Relaxed structures from a DFT study of an adlayer of atomic Cl on W(110)

They can include metastable forms and reference structures, such as a clean host or a free molecule. Learned potentials proposed many of the starting structures, and made any amorphous part.

A slab (Cl10W64), relaxed in rev-vdW-DF2 with the first 32 atoms held:
74
Lattice="10.9878 0 0 -3.6626 10.3594 0 0 0 22.5" pbc="T T F"
W 0 0 6
W 2.747 0 6
W 5.494 0 6
W 8.241 0 6
W -0.916 2.59 6
W 1.831 2.59 6
W 4.578 2.59 6
W 7.325 2.59 6
W -1.831 5.18 6
W 0.916 5.18 6
W 3.663 5.18 6
W 6.41 5.18 6
W -2.747 7.769 6
W 0 7.769 6
W 2.747 7.769 6
W 5.494 7.769 6
W 0.916 1.295 8.243
W 3.663 1.295 8.243
W 6.41 1.295 8.243
W 9.156 1.295 8.243
W 0 3.885 8.243
W 2.747 3.885 8.243
W 5.494 3.885 8.243
W 8.241 3.885 8.243
W -0.916 6.475 8.243
W 1.831 6.475 8.243
W 4.578 6.475 8.243
W 7.325 6.475 8.243
W -1.831 9.064 8.243
W 0.916 9.064 8.243
W 3.663 9.064 8.243
W 6.41 9.064 8.243
W 2.732 0.015 10.494
W -0.897 2.581 10.494
W 1.831 2.59 10.483
W 4.559 2.599 10.493
W 7.325 2.59 10.47
W -1.833 5.181 10.472
W 0.931 5.165 10.494
W 3.665 5.182 10.515
W 6.399 5.188 10.468
W 0 7.769 10.471
W 2.759 7.762 10.469
W 5.494 7.769 10.54
W 8.229 7.777 10.469
W 1.833 10.358 10.472
W 4.589 10.351 10.468
W 7.323 10.357 10.515
W 6.445 1.261 12.589
W 8.205 3.919 12.589
W -0.96 6.497 12.591
W 0.96 9.042 12.591
W 3.613 1.329 12.689
W 9.147 1.295 12.686
W 0.05 3.851 12.69
W 5.503 3.884 12.686
W 4.56 6.449 12.69
W 7.386 6.432 12.709
W 1.828 6.483 12.685
W -1.828 9.056 12.686
W 3.602 9.107 12.709
W 6.428 9.089 12.691
W 0.934 1.321 12.793
W 2.729 3.859 12.793
Cl 5.391 2.097 14.605
Cl 9.259 3.082 14.605
Cl 5.879 5.517 14.628
Cl 0.182 5.778 14.607
Cl 3.242 7.381 14.628
Cl 7.746 8.158 14.629
Cl -0.182 9.76 14.607
Cl 5.109 10.021 14.628
Cl 0.845 1.196 15.129
Cl 2.817 3.983 15.129

A slab (Cl10W64), relaxed in rev-vdW-DF2 with the first 32 atoms held:
74
Lattice="10.9878 0 0 -3.6626 10.3594 0 0 0 22.5" pbc="T T F"
W 0 0 6
W 2.747 0 6
W 5.494 0 6
W 8.241 0 6
W -0.916 2.59 6
W 1.831 2.59 6
W 4.578 2.59 6
W 7.325 2.59 6
W -1.831 5.18 6
W 0.916 5.18 6
W 3.663 5.18 6
W 6.41 5.18 6
W -2.747 7.769 6
W 0 7.769 6
W 2.747 7.769 6
W 5.494 7.769 6
W 0.916 1.295 8.243
W 3.663 1.295 8.243
W 6.41 1.295 8.243
W 9.156 1.295 8.243
W 0 3.885 8.243
W 2.747 3.885 8.243
W 5.494 3.885 8.243
W 8.241 3.885 8.243
W -0.916 6.475 8.243
W 1.831 6.475 8.243
W 4.578 6.475 8.243
W 7.325 6.475 8.243
W -1.831 9.064 8.243
W 0.916 9.064 8.243
W 3.663 9.064 8.243
W 6.41 9.064 8.243
W 5.497 0.001 10.51
W 8.241 0.001 10.497
W 1.816 2.599 10.488
W 4.575 2.586 10.469
W 7.297 2.584 10.494
W 10.062 2.608 10.467
W -1.816 5.171 10.488
W 0.926 5.162 10.467
W 3.691 5.185 10.494
W 6.412 5.184 10.469
W -0.005 7.773 10.477
W 2.746 7.768 10.497
W 5.491 7.768 10.51
W 8.233 7.778 10.486
W -3.658 10.356 10.477
W -0.908 10.351 10.486
W 9.182 1.239 12.63
W 0.8 1.327 12.591
W 2.726 3.881 12.612
W 8.262 3.888 12.612
W -0.8 6.442 12.59
W 1.806 6.531 12.63
W 3.647 1.286 12.679
W 6.36 1.318 12.693
W 5.494 3.885 12.725
W 4.628 6.451 12.693
W 7.34 6.484 12.68
W -1.831 9.065 12.704
W 3.663 9.064 12.725
W 0.904 9.072 12.766
W 6.421 9.057 12.765
W 0 3.885 12.86
Cl 1.967 0.533 14.555
Cl 7.701 0.476 14.573
Cl 5.04 2.254 14.643
Cl 5.948 5.516 14.643
Cl -1.967 7.236 14.555
Cl 3.287 7.293 14.573
Cl 9.328 3.798 14.828
Cl 1.661 3.973 14.828
Cl 6.458 8.974 15.12
Cl 0.867 9.155 15.12

A slab (Cl10W64), relaxed in rev-vdW-DF2 with the first 32 atoms held:
74
Lattice="10.9878 0 0 -3.6626 10.3594 0 0 0 22.5" pbc="T T F"
W 0 0 6
W 2.747 0 6
W 5.494 0 6
W 8.241 0 6
W -0.916 2.59 6
W 1.831 2.59 6
W 4.578 2.59 6
W 7.325 2.59 6
W -1.831 5.18 6
W 0.916 5.18 6
W 3.663 5.18 6
W 6.41 5.18 6
W -2.747 7.769 6
W 0 7.769 6
W 2.747 7.769 6
W 5.494 7.769 6
W 0.916 1.295 8.243
W 3.663 1.295 8.243
W 6.41 1.295 8.243
W 9.156 1.295 8.243
W 0 3.885 8.243
W 2.747 3.885 8.243
W 5.494 3.885 8.243
W 8.241 3.885 8.243
W -0.916 6.475 8.243
W 1.831 6.475 8.243
W 4.578 6.475 8.243
W 7.325 6.475 8.243
W -1.831 9.064 8.243
W 0.916 9.064 8.243
W 3.663 9.064 8.243
W 6.41 9.064 8.243
W 2.752 0.003 10.503
W 5.487 0.009 10.471
W 8.246 0 10.482
W 10.978 0.008 10.492
W 1.837 2.581 10.471
W 4.572 2.587 10.503
W 7.334 2.582 10.491
W 10.067 2.59 10.482
W 0.921 5.182 10.503
W 3.656 5.188 10.471
W 6.415 5.18 10.482
W 9.147 5.188 10.492
W 0.006 7.761 10.471
W 2.741 7.767 10.503
W 5.503 7.761 10.491
W 8.235 7.77 10.482
W 0.021 3.829 12.604
W 5.473 3.94 12.604
W -1.81 9.008 12.604
W 3.641 9.12 12.604
W 0.862 1.338 12.683
W 3.663 1.295 12.686
W 6.462 1.252 12.682
W 2.747 3.883 12.701
W 8.241 3.885 12.689
W 4.631 6.432 12.682
W -0.969 6.517 12.683
W 1.831 6.475 12.686
W 0.916 9.063 12.701
W 6.409 9.064 12.689
W 9.156 1.295 12.773
W 7.325 6.475 12.773
Cl 4.968 0.352 14.64
Cl 2.36 2.238 14.642
Cl 6.608 3.175 14.599
Cl -1.114 4.594 14.598
Cl 3.137 5.531 14.64
Cl 0.529 7.418 14.643
Cl 4.776 8.355 14.599
Cl -2.945 9.774 14.598
Cl 9.157 1.294 15.122
Cl 7.326 6.474 15.122

A slab (Cl12W64), relaxed in rev-vdW-DF2 with the first 32 atoms held:
76
Lattice="10.9878 0 0 -3.6626 10.3594 0 0 0 22.5" pbc="T T F"
W 0 0 6
W 2.747 0 6
W 5.494 0 6
W 8.241 0 6
W -0.916 2.59 6
W 1.831 2.59 6
W 4.578 2.59 6
W 7.325 2.59 6
W -1.831 5.18 6
W 0.916 5.18 6
W 3.663 5.18 6
W 6.41 5.18 6
W -2.747 7.769 6
W 0 7.769 6
W 2.747 7.769 6
W 5.494 7.769 6
W 0.916 1.295 8.243
W 3.663 1.295 8.243
W 6.41 1.295 8.243
W 9.156 1.295 8.243
W 0 3.885 8.243
W 2.747 3.885 8.243
W 5.494 3.885 8.243
W 8.241 3.885 8.243
W -0.916 6.475 8.243
W 1.831 6.475 8.243
W 4.578 6.475 8.243
W 7.325 6.475 8.243
W -1.831 9.064 8.243
W 0.916 9.064 8.243
W 3.663 9.064 8.243
W 6.41 9.064 8.243
W 2.751 0.006 10.495
W 8.245 0.006 10.495
W 1.828 2.592 10.473
W 4.574 2.584 10.496
W 7.322 2.592 10.473
W 10.068 2.584 10.495
W -1.828 5.178 10.474
W 0.92 5.185 10.495
W 3.665 5.178 10.474
W 6.413 5.186 10.495
W -0.003 7.772 10.473
W 2.743 7.764 10.495
W 5.49 7.772 10.473
W 8.237 7.764 10.495
W -3.66 10.357 10.474
W 1.834 10.357 10.474
W 0.916 1.295 12.685
W 3.662 1.295 12.658
W 6.41 1.295 12.685
W 9.156 1.295 12.658
W 0 3.885 12.72
W 2.745 3.884 12.685
W 5.494 3.885 12.72
W 8.24 3.884 12.685
W -0.915 6.475 12.685
W 1.831 6.475 12.658
W 4.578 6.475 12.685
W 7.325 6.475 12.658
W -1.831 9.064 12.72
W 0.914 9.064 12.685
W 3.663 9.065 12.72
W 6.409 9.064 12.685
Cl 4.912 0.412 14.559
Cl 10.406 0.412 14.559
Cl 2.415 2.178 14.561
Cl 7.909 2.178 14.561
Cl 3.081 5.592 14.56
Cl 8.575 5.592 14.559
Cl 0.584 7.358 14.561
Cl 6.077 7.358 14.561
Cl 0.002 3.886 15.101
Cl 5.496 3.886 15.101
Cl -1.83 9.066 15.101
Cl 3.665 9.067 15.101

A slab (Cl12W64), relaxed in rev-vdW-DF2 with the first 32 atoms held:
76
Lattice="10.9878 0 0 -3.6626 10.3594 0 0 0 22.5" pbc="T T F"
W 0 0 6
W 2.747 0 6
W 5.494 0 6
W 8.241 0 6
W -0.916 2.59 6
W 1.831 2.59 6
W 4.578 2.59 6
W 7.325 2.59 6
W -1.831 5.18 6
W 0.916 5.18 6
W 3.663 5.18 6
W 6.41 5.18 6
W -2.747 7.769 6
W 0 7.769 6
W 2.747 7.769 6
W 5.494 7.769 6
W 0.916 1.295 8.243
W 3.663 1.295 8.243
W 6.41 1.295 8.243
W 9.156 1.295 8.243
W 0 3.885 8.243
W 2.747 3.885 8.243
W 5.494 3.885 8.243
W 8.241 3.885 8.243
W -0.916 6.475 8.243
W 1.831 6.475 8.243
W 4.578 6.475 8.243
W 7.325 6.475 8.243
W -1.831 9.064 8.243
W 0.916 9.064 8.243
W 3.663 9.064 8.243
W 6.41 9.064 8.243
W -0.001 0 10.449
W 8.237 0.004 10.436
W 1.831 2.59 10.449
W 10.068 2.593 10.436
W 0.912 5.183 10.436
W 3.662 5.18 10.449
W 2.743 7.773 10.436
W 5.494 7.77 10.449
W 5.495 -0.001 10.534
W 4.596 2.576 10.532
W 7.326 2.589 10.534
W -1.831 5.179 10.534
W 6.428 5.166 10.532
W -2.729 7.756 10.532
W 0.001 7.769 10.534
W -0.898 10.346 10.532
W 0.923 1.289 12.633
W 9.165 1.29 12.575
W 0.008 3.879 12.575
W 2.755 3.879 12.633
W 1.839 6.47 12.575
W 4.586 6.468 12.633
W 3.671 9.059 12.575
W 6.417 9.058 12.633
W 3.646 1.306 12.686
W 5.478 3.895 12.686
W 7.309 6.485 12.686
W -1.848 9.075 12.686
W 6.444 1.27 12.835
W 8.275 3.86 12.835
W -0.882 6.449 12.835
W 0.95 9.039 12.835
Cl 7.962 0.199 14.611
Cl 2.275 2.273 14.618
Cl 9.792 2.79 14.611
Cl 4.106 4.862 14.618
Cl 0.637 5.379 14.611
Cl 5.938 7.452 14.618
Cl 2.467 7.97 14.611
Cl -3.22 10.042 14.618
Cl 4.811 0.487 14.712
Cl 6.643 3.077 14.713
Cl 8.474 5.666 14.713
Cl -0.682 8.256 14.713

A slab (Cl12W64), relaxed in rev-vdW-DF2 with the first 32 atoms held:
76
Lattice="10.9878 0 0 -3.6626 10.3594 0 0 0 22.5" pbc="T T F"
W 0 0 6
W 2.747 0 6
W 5.494 0 6
W 8.241 0 6
W -0.916 2.59 6
W 1.831 2.59 6
W 4.578 2.59 6
W 7.325 2.59 6
W -1.831 5.18 6
W 0.916 5.18 6
W 3.663 5.18 6
W 6.41 5.18 6
W -2.747 7.769 6
W 0 7.769 6
W 2.747 7.769 6
W 5.494 7.769 6
W 0.916 1.295 8.243
W 3.663 1.295 8.243
W 6.41 1.295 8.243
W 9.156 1.295 8.243
W 0 3.885 8.243
W 2.747 3.885 8.243
W 5.494 3.885 8.243
W 8.241 3.885 8.243
W -0.916 6.475 8.243
W 1.831 6.475 8.243
W 4.578 6.475 8.243
W 7.325 6.475 8.243
W -1.831 9.064 8.243
W 0.916 9.064 8.243
W 3.663 9.064 8.243
W 6.41 9.064 8.243
W 10.057 2.6 10.434
W 0.93 5.169 10.431
W 2.732 7.779 10.434
W 4.593 10.349 10.431
W 1.835 2.594 10.492
W 4.556 2.606 10.538
W 7.328 2.595 10.491
W 3.66 5.174 10.492
W 6.432 5.164 10.538
W 9.152 5.175 10.491
W 0.003 7.775 10.491
W 5.498 7.773 10.492
W 8.218 7.785 10.539
W -0.894 10.344 10.537
W 1.827 10.355 10.491
W 7.322 10.353 10.492
W 0.922 1.291 12.624
W 6.404 1.299 12.624
W 9.155 1.29 12.568
W 0.004 3.887 12.567
W -0.921 6.478 12.624
W 1.829 6.469 12.568
W 4.585 6.471 12.626
W 3.666 9.068 12.567
W 3.663 1.294 12.694
W 5.495 3.885 12.694
W 7.325 6.474 12.694
W -1.83 9.064 12.694
W 2.71 3.912 12.867
W 8.282 3.855 12.863
W 0.957 9.035 12.863
W 6.372 9.09 12.867
Cl 9.841 2.752 14.6
Cl 1.153 5.01 14.608
Cl 2.515 7.932 14.599
Cl 4.815 10.19 14.608
Cl 4.928 0.423 14.684
Cl 2.4 2.16 14.687
Cl 6.738 2.98 14.684
Cl 4.255 4.783 14.69
Cl 8.591 5.603 14.684
Cl 6.062 7.34 14.688
Cl -0.587 8.16 14.685
Cl -3.071 9.963 14.688

A slab (Cl13W64), relaxed in rev-vdW-DF2 with the first 32 atoms held:
77
Lattice="10.9878 0 0 -3.6626 10.3594 0 0 0 22.5" pbc="T T F"
W 0 0 6
W 2.747 0 6
W 5.494 0 6
W 8.241 0 6
W -0.916 2.59 6
W 1.831 2.59 6
W 4.578 2.59 6
W 7.325 2.59 6
W -1.831 5.18 6
W 0.916 5.18 6
W 3.663 5.18 6
W 6.41 5.18 6
W -2.747 7.769 6
W 0 7.769 6
W 2.747 7.769 6
W 5.494 7.769 6
W 0.916 1.295 8.243
W 3.663 1.295 8.243
W 6.41 1.295 8.243
W 9.156 1.295 8.243
W 0 3.885 8.243
W 2.747 3.885 8.243
W 5.494 3.885 8.243
W 8.241 3.885 8.243
W -0.916 6.475 8.243
W 1.831 6.475 8.243
W 4.578 6.475 8.243
W 7.325 6.475 8.243
W -1.831 9.064 8.243
W 0.916 9.064 8.243
W 3.663 9.064 8.243
W 6.41 9.064 8.243
W 4.588 10.352 10.446
W 0.004 0.012 10.477
W 2.76 0.015 10.492
W 5.487 0 10.469
W -0.909 2.61 10.478
W 1.846 2.584 10.515
W 4.572 2.594 10.494
W 7.323 2.595 10.469
W -1.829 5.191 10.498
W 0.905 5.187 10.529
W 3.671 5.169 10.516
W 6.4 5.161 10.491
W -0.008 7.763 10.499
W 2.73 7.757 10.478
W 5.485 7.762 10.475
W 8.237 7.772 10.459
W 6.384 1.313 12.523
W 0.876 1.301 12.649
W 2.778 3.862 12.634
W 4.563 6.509 12.643
W 7.263 6.516 12.639
W -1.891 9.109 12.638
W 9.195 1.261 12.656
W -0.014 3.888 12.74
W 8.22 3.861 12.676
W 3.707 9.041 12.651
W 0.931 9.092 12.677
W 6.397 9.072 12.703
W -0.978 6.52 12.754
W 1.825 6.492 12.76
W 3.723 1.255 12.857
W 5.552 3.84 12.855
Cl 7.646 0.419 14.418
Cl -2.37 7.499 14.529
Cl 1.96 0.308 14.604
Cl 1.611 4.694 14.635
Cl -1.36 4.792 14.598
Cl 5.855 5.819 14.605
Cl 0.515 7.459 14.609
Cl 3.459 7.521 14.648
Cl -0.453 1.984 14.663
Cl 3.977 3.014 14.671
Cl 4.794 0.033 14.839
Cl 7.062 3.24 14.838
Cl 6.308 9.127 15.111

A slab (Cl13W64), relaxed in rev-vdW-DF2 with the first 32 atoms held:
77
Lattice="10.9878 0 0 -3.6626 10.3594 0 0 0 22.5" pbc="T T F"
W 0 0 6
W 2.747 0 6
W 5.494 0 6
W 8.241 0 6
W -0.916 2.59 6
W 1.831 2.59 6
W 4.578 2.59 6
W 7.325 2.59 6
W -1.831 5.18 6
W 0.916 5.18 6
W 3.663 5.18 6
W 6.41 5.18 6
W -2.747 7.769 6
W 0 7.769 6
W 2.747 7.769 6
W 5.494 7.769 6
W 0.916 1.295 8.243
W 3.663 1.295 8.243
W 6.41 1.295 8.243
W 9.156 1.295 8.243
W 0 3.885 8.243
W 2.747 3.885 8.243
W 5.494 3.885 8.243
W 8.241 3.885 8.243
W -0.916 6.475 8.243
W 1.831 6.475 8.243
W 4.578 6.475 8.243
W 7.325 6.475 8.243
W -1.831 9.064 8.243
W 0.916 9.064 8.243
W 3.663 9.064 8.243
W 6.41 9.064 8.243
W 5.482 7.769 10.443
W 0.018 0.012 10.48
W 2.753 0.011 10.505
W 5.5 -0.001 10.465
W 8.246 0.008 10.47
W -0.916 2.603 10.531
W 1.834 2.575 10.5
W 4.591 2.571 10.483
W 7.334 2.61 10.492
W -1.816 5.172 10.51
W 0.882 5.203 10.503
W 3.653 5.165 10.471
W 6.409 5.172 10.476
W -2.737 7.768 10.464
W -0.005 7.76 10.505
W 2.743 7.753 10.49
W 7.35 6.457 12.519
W 9.164 1.253 12.625
W 2.706 3.902 12.556
W 6.372 9.067 12.626
W 6.472 1.263 12.655
W 0.01 3.893 12.696
W 5.503 3.908 12.694
W 1.88 6.457 12.707
W 4.526 6.49 12.696
W -1.837 9.035 12.671
W 0.992 9.038 12.652
W 3.683 9.073 12.702
W 0.924 1.32 12.831
W 3.719 1.282 12.757
W 8.156 3.917 12.863
W -0.962 6.53 12.853
Cl 6.098 7.344 14.416
Cl 3.921 3.069 14.516
Cl 10.297 0.207 14.582
Cl 2.251 0.277 14.606
Cl 5.122 0.367 14.555
Cl 7.928 1.967 14.605
Cl -1.253 4.794 14.642
Cl 0.793 7.499 14.629
Cl 0.881 2.884 14.83
Cl 3.284 5.958 14.778
Cl -2.051 7.735 14.841
Cl 6.615 4.479 14.866
Cl 3.797 9.092 15.098

A slab (Cl13W64), relaxed in rev-vdW-DF2 with the first 32 atoms held:
77
Lattice="10.9878 0 0 -3.6626 10.3594 0 0 0 22.5" pbc="T T F"
W 0 0 6
W 2.747 0 6
W 5.494 0 6
W 8.241 0 6
W -0.916 2.59 6
W 1.831 2.59 6
W 4.578 2.59 6
W 7.325 2.59 6
W -1.831 5.18 6
W 0.916 5.18 6
W 3.663 5.18 6
W 6.41 5.18 6
W -2.747 7.769 6
W 0 7.769 6
W 2.747 7.769 6
W 5.494 7.769 6
W 0.916 1.295 8.243
W 3.663 1.295 8.243
W 6.41 1.295 8.243
W 9.156 1.295 8.243
W 0 3.885 8.243
W 2.747 3.885 8.243
W 5.494 3.885 8.243
W 8.241 3.885 8.243
W -0.916 6.475 8.243
W 1.831 6.475 8.243
W 4.578 6.475 8.243
W 7.325 6.475 8.243
W -1.831 9.064 8.243
W 0.916 9.064 8.243
W 3.663 9.064 8.243
W 6.41 9.064 8.243
W 5.476 0.006 10.48
W 1.849 2.589 10.475
W 4.59 2.594 10.506
W 7.344 2.577 10.465
W 10.059 2.611 10.46
W -1.819 5.183 10.461
W 0.918 5.173 10.501
W 3.662 5.176 10.464
W 6.418 5.171 10.488
W -2.746 7.77 10.504
W -0.016 7.777 10.485
W 2.74 7.776 10.481
W 5.494 7.772 10.471
W -0.906 10.349 10.537
W 4.579 10.349 10.491
W 7.318 10.345 10.49
W 0.848 1.347 12.507
W 5.538 3.879 12.621
W 3.635 9.062 12.633
W 6.459 1.285 12.669
W 0.06 3.888 12.713
W 2.742 3.898 12.737
W 8.316 3.878 12.654
W 7.304 6.414 12.712
W -0.929 6.465 12.688
W 1.84 6.497 12.706
W 4.571 6.455 12.654
W 0.929 9.045 12.692
W 6.378 9.024 12.737
W 9.237 1.261 12.772
W 3.745 1.393 12.834
W -1.936 8.993 12.823
Cl 2.041 0.567 14.388
Cl 6.889 2.99 14.467
Cl 4.298 4.804 14.487
Cl 4.756 8.061 14.531
Cl 2.399 9.942 14.548
Cl -1.258 4.781 14.555
Cl -0.519 8.103 14.585
Cl 1.412 3.48 14.779
Cl 7.523 8.987 14.876
Cl 9.336 1.258 15.117
Cl 7.118 6.07 15.078
Cl 1.937 6.587 15.09
Cl 4.297 1.855 15.28

A slab (Cl13W64), relaxed in rev-vdW-DF2 with the first 32 atoms held:
77
Lattice="10.9878 0 0 -3.6626 10.3594 0 0 0 22.5" pbc="T T F"
W 0 0 6
W 2.747 0 6
W 5.494 0 6
W 8.241 0 6
W -0.916 2.59 6
W 1.831 2.59 6
W 4.578 2.59 6
W 7.325 2.59 6
W -1.831 5.18 6
W 0.916 5.18 6
W 3.663 5.18 6
W 6.41 5.18 6
W -2.747 7.769 6
W 0 7.769 6
W 2.747 7.769 6
W 5.494 7.769 6
W 0.916 1.295 8.243
W 3.663 1.295 8.243
W 6.41 1.295 8.243
W 9.156 1.295 8.243
W 0 3.885 8.243
W 2.747 3.885 8.243
W 5.494 3.885 8.243
W 8.241 3.885 8.243
W -0.916 6.475 8.243
W 1.831 6.475 8.243
W 4.578 6.475 8.243
W 7.325 6.475 8.243
W -1.831 9.064 8.243
W 0.916 9.064 8.243
W 3.663 9.064 8.243
W 6.41 9.064 8.243
W 2.728 0.016 10.48
W 5.474 0.018 10.46
W -0.908 2.583 10.472
W 1.845 2.591 10.487
W 4.578 2.597 10.478
W 7.354 2.589 10.466
W 0.929 5.197 10.483
W 3.651 5.192 10.517
W 6.404 5.182 10.485
W 9.158 5.166 10.454
W -0.011 7.782 10.485
W 2.737 7.763 10.524
W 5.493 7.757 10.498
W 8.222 7.776 10.493
W 4.576 10.342 10.487
W 7.322 10.348 10.5
W 6.379 1.317 12.627
W 0.041 3.888 12.605
W 5.531 3.856 12.595
W -0.974 6.5 12.622
W 7.333 6.452 12.612
W 3.632 9.051 12.602
W 9.202 1.234 12.676
W 2.778 3.899 12.683
W 8.252 3.89 12.733
W 0.813 9.148 12.658
W 6.371 9.06 12.748
W 0.986 1.291 12.761
W 3.619 1.348 12.776
W 1.768 6.515 12.837
W 4.544 6.495 12.826
W -1.913 9.115 12.771
Cl 9.622 2.95 14.467
Cl 0.325 7.523 14.542
Cl 2.39 10.055 14.478
Cl 6.71 2.891 14.589
Cl 1.368 4.601 14.619
Cl 4.355 4.619 14.571
Cl 8.647 5.706 14.619
Cl 6.167 7.279 14.589
Cl 3.226 7.265 14.776
Cl 5.515 10.245 14.784
Cl 0.915 1.465 15.092
Cl 3.84 1.53 15.11
Cl -2.177 8.925 15.107

A slab (Cl14W64), relaxed in rev-vdW-DF2 with the first 32 atoms held:
78
Lattice="10.9878 0 0 -3.6626 10.3594 0 0 0 22.5" pbc="T T F"
W 0 0 6
W 2.747 0 6
W 5.494 0 6
W 8.241 0 6
W -0.916 2.59 6
W 1.831 2.59 6
W 4.578 2.59 6
W 7.325 2.59 6
W -1.831 5.18 6
W 0.916 5.18 6
W 3.663 5.18 6
W 6.41 5.18 6
W -2.747 7.769 6
W 0 7.769 6
W 2.747 7.769 6
W 5.494 7.769 6
W 0.916 1.295 8.243
W 3.663 1.295 8.243
W 6.41 1.295 8.243
W 9.156 1.295 8.243
W 0 3.885 8.243
W 2.747 3.885 8.243
W 5.494 3.885 8.243
W 8.241 3.885 8.243
W -0.916 6.475 8.243
W 1.831 6.475 8.243
W 4.578 6.475 8.243
W 7.325 6.475 8.243
W -1.831 9.064 8.243
W 0.916 9.064 8.243
W 3.663 9.064 8.243
W 6.41 9.064 8.243
W 5.487 0.005 10.48
W 10.982 0.005 10.48
W -0.899 2.589 10.512
W 1.835 2.592 10.497
W 4.595 2.59 10.512
W 7.329 2.592 10.497
W -1.817 5.157 10.475
W 0.914 5.175 10.488
W 3.677 5.157 10.476
W 6.408 5.175 10.488
W -0.004 7.781 10.457
W 2.736 7.773 10.478
W 5.49 7.781 10.457
W 8.23 7.772 10.478
W -0.921 10.354 10.481
W 4.573 10.354 10.481
W -0.897 6.48 12.633
W 1.841 6.481 12.592
W 4.597 6.482 12.632
W 7.335 6.481 12.592
W 0.993 1.291 12.732
W 3.678 1.261 12.698
W 6.487 1.292 12.731
W 9.172 1.26 12.696
W 2.761 3.933 12.656
W 8.254 3.934 12.654
W -1.95 9.057 12.719
W 0.878 9.062 12.709
W 3.544 9.057 12.72
W 6.372 9.062 12.709
W 0.149 3.897 12.879
W 5.644 3.9 12.88
Cl 3.791 2.847 14.518
Cl 9.288 2.848 14.513
Cl 3.186 5.744 14.496
Cl 8.68 5.743 14.497
Cl 0.537 7.307 14.474
Cl 6.032 7.308 14.474
Cl 0.391 10.286 14.734
Cl 5.883 10.287 14.733
Cl 1.156 1.393 15.05
Cl 6.652 1.393 15.049
Cl -2.193 8.732 15.053
Cl 3.3 8.734 15.054
Cl 0.627 4.399 15.206
Cl 6.12 4.401 15.206

A slab (Cl14W64), relaxed in rev-vdW-DF2 with the first 32 atoms held:
78
Lattice="10.9878 0 0 -3.6626 10.3594 0 0 0 22.5" pbc="T T F"
W 0 0 6
W 2.747 0 6
W 5.494 0 6
W 8.241 0 6
W -0.916 2.59 6
W 1.831 2.59 6
W 4.578 2.59 6
W 7.325 2.59 6
W -1.831 5.18 6
W 0.916 5.18 6
W 3.663 5.18 6
W 6.41 5.18 6
W -2.747 7.769 6
W 0 7.769 6
W 2.747 7.769 6
W 5.494 7.769 6
W 0.916 1.295 8.243
W 3.663 1.295 8.243
W 6.41 1.295 8.243
W 9.156 1.295 8.243
W 0 3.885 8.243
W 2.747 3.885 8.243
W 5.494 3.885 8.243
W 8.241 3.885 8.243
W -0.916 6.475 8.243
W 1.831 6.475 8.243
W 4.578 6.475 8.243
W 7.325 6.475 8.243
W -1.831 9.064 8.243
W 0.916 9.064 8.243
W 3.663 9.064 8.243
W 6.41 9.064 8.243
W 2.743 0.011 10.457
W 5.484 0.003 10.478
W 8.237 0.011 10.457
W 10.977 0.003 10.478
W 1.827 2.584 10.481
W 4.573 2.595 10.481
W 7.321 2.584 10.481
W 10.066 2.595 10.48
W -1.812 5.18 10.513
W 0.921 5.182 10.498
W 3.681 5.179 10.513
W 6.415 5.182 10.498
W -2.732 7.747 10.476
W 2.762 7.747 10.476
W -0.001 7.764 10.488
W 5.493 7.764 10.488
W -1.81 9.072 12.633
W 0.928 9.071 12.592
W 3.683 9.072 12.633
W 6.421 9.071 12.592
W 0.8 1.286 12.719
W 3.627 1.292 12.709
W 6.294 1.286 12.72
W 9.12 1.292 12.709
W 2.764 3.849 12.697
W 8.258 3.849 12.697
W 0.081 3.879 12.732
W 5.575 3.88 12.732
W 1.847 6.523 12.657
W 7.341 6.524 12.657
W -0.763 6.488 12.878
W 4.731 6.489 12.878
Cl 2.883 5.438 14.515
Cl 8.376 5.438 14.514
Cl 2.272 8.333 14.496
Cl 7.765 8.332 14.496
Cl -0.375 9.897 14.475
Cl 5.118 9.898 14.475
Cl 3.143 2.518 14.734
Cl 8.636 2.517 14.733
Cl 0.248 3.982 15.049
Cl 5.74 3.983 15.049
Cl 0.557 0.963 15.053
Cl 6.052 0.965 15.055
Cl -0.286 6.989 15.206
Cl 5.208 6.988 15.206

A slab (Cl14W64), relaxed in rev-vdW-DF2 with the first 32 atoms held:
78
Lattice="10.9878 0 0 -3.6626 10.3594 0 0 0 22.5" pbc="T T F"
W 0 0 6
W 2.747 0 6
W 5.494 0 6
W 8.241 0 6
W -0.916 2.59 6
W 1.831 2.59 6
W 4.578 2.59 6
W 7.325 2.59 6
W -1.831 5.18 6
W 0.916 5.18 6
W 3.663 5.18 6
W 6.41 5.18 6
W -2.747 7.769 6
W 0 7.769 6
W 2.747 7.769 6
W 5.494 7.769 6
W 0.916 1.295 8.243
W 3.663 1.295 8.243
W 6.41 1.295 8.243
W 9.156 1.295 8.243
W 0 3.885 8.243
W 2.747 3.885 8.243
W 5.494 3.885 8.243
W 8.241 3.885 8.243
W -0.916 6.475 8.243
W 1.831 6.475 8.243
W 4.578 6.475 8.243
W 7.325 6.475 8.243
W -1.831 9.064 8.243
W 0.916 9.064 8.243
W 3.663 9.064 8.243
W 6.41 9.064 8.243
W 2.741 0.009 10.478
W 10.981 0.004 10.481
W -0.912 2.596 10.481
W 1.819 2.59 10.457
W 4.582 2.593 10.488
W 7.325 2.585 10.497
W 0.909 5.189 10.478
W 3.689 5.174 10.476
W 6.415 5.163 10.512
W 9.15 5.184 10.48
W -2.743 7.776 10.481
W -0.012 7.77 10.457
W 2.751 7.773 10.488
W 5.493 7.765 10.497
W 4.584 10.343 10.512
W 1.857 10.353 10.476
W 3.66 1.283 12.592
W 2.747 3.865 12.632
W 1.828 6.463 12.592
W 0.916 9.044 12.632
W 0.905 1.331 12.709
W 6.368 1.266 12.656
W 9.194 1.291 12.698
W 8.27 3.813 12.731
W -0.033 3.998 12.719
W 4.537 6.446 12.656
W -0.926 6.511 12.709
W 7.363 6.471 12.697
W 6.439 8.992 12.732
W -1.863 9.178 12.719
W 5.531 3.739 12.878
W 3.7 8.918 12.878
Cl 4.804 0.261 14.496
Cl 7.735 0.657 14.517
Cl 2.446 2.236 14.475
Cl 2.973 5.441 14.496
Cl 5.904 5.834 14.516
Cl 0.614 7.416 14.474
Cl -0.412 1.383 14.733
Cl -2.243 6.563 14.733
Cl 8.229 3.625 15.048
Cl 6.397 8.803 15.049
Cl 0.192 4.336 15.053
Cl -1.64 9.517 15.053
Cl 5.217 3.122 15.205
Cl 3.385 8.303 15.205
